CsRbOsO2F4 (Cm)

CsRbOsO2F4 was derived from Rb2OsO2F4 (C2/m; itself a constructed crystal) by replacing 50% of the Rb by Cs in an ordered pattern.

Structure relaxed by r2SCAN in our DFT code. Also run on that structure: the hybrid HSE06 (our DFT code). Relaxed separately: PBEsol (our DFT code).

Computing times, on virtual CPUs of a shared AMD EPYC server
Method | k-points | One run
r2SCAN (our DFT code) | 5×5×5 | 67 s on 1 CPU
PBEsol (our DFT code) | 5×5×5 | 38 s on 1 CPU
LMBJ (VASP) | 5×5×5 | not given
r2SCAN (our DFT code, second run) | 5×5×5 | 32 s on 1 CPU
HSE06 (our DFT code) | 3×3×3 | 46 s on 1 CPU
DD-r2SCANH (our DFT code) | 3×3×3 | 78 s on 1 CPU
One run is the wall time to compute the 9-atom cell from scratch, at fixed geometry with those k-points, plus any analysis of its bands, orbitals and charges, which differs between methods. One run of DD-r2SCANH (our DFT code) leaves out the run for its permittivity.

Spin-orbit coupling is left out of the properties listed below, though the crystal holds Os.

{"space_group": "Cm (No. 8)", "abc_angstrom": [10.423, 6.255, 4.895], "angles": [90, 90.64, 90], "sites": [["O", "2a", 0.1308, 0, 0.2225], ["O", "2a", 0.8693, 0, 0.7769], ["F", "4b", 0.082, 0.2357, 0.7927], ["F", "4b", 0.4181, 0.2679, 0.2109], ["Cs", "2a", 0.3358, 0, 0.6985], ["Rb", "2a", 0.6639, 0, 0.2948], ["Os", "2a", 0, 0, 0]]}

At 0 K, r2SCAN finds no imaginary vibration at the zone centre. Its r2SCAN energy of mixing from Rb2OsO2F4 and Cs2OsO2F4 in the C2/m structure is +7 meV/atom.

Property | r2SCAN | HSE06 | PBEsol
Band gap (eV) | 1.65 | 3.18 | 1.18
Formation energy (eV/atom) | −2.245 | n/a | −2.068
Volume per atom (Å³) | 17.73 | n/a | 17.65
Mean static permittivity | 8.0 | n/a | n/a
Bulk modulus (GPa) | n/a | n/a | 22

In r2SCAN the gap is direct; the valence edge is mainly Os d and F p; the conduction edge is mainly Os d and O p. The hybrid DD-r2SCANH in our DFT code disagrees on the band gap, giving 5.72 eV. Local-orbital LDA in the program SIESTA disagrees on the volume per atom, giving 15.79 Å³.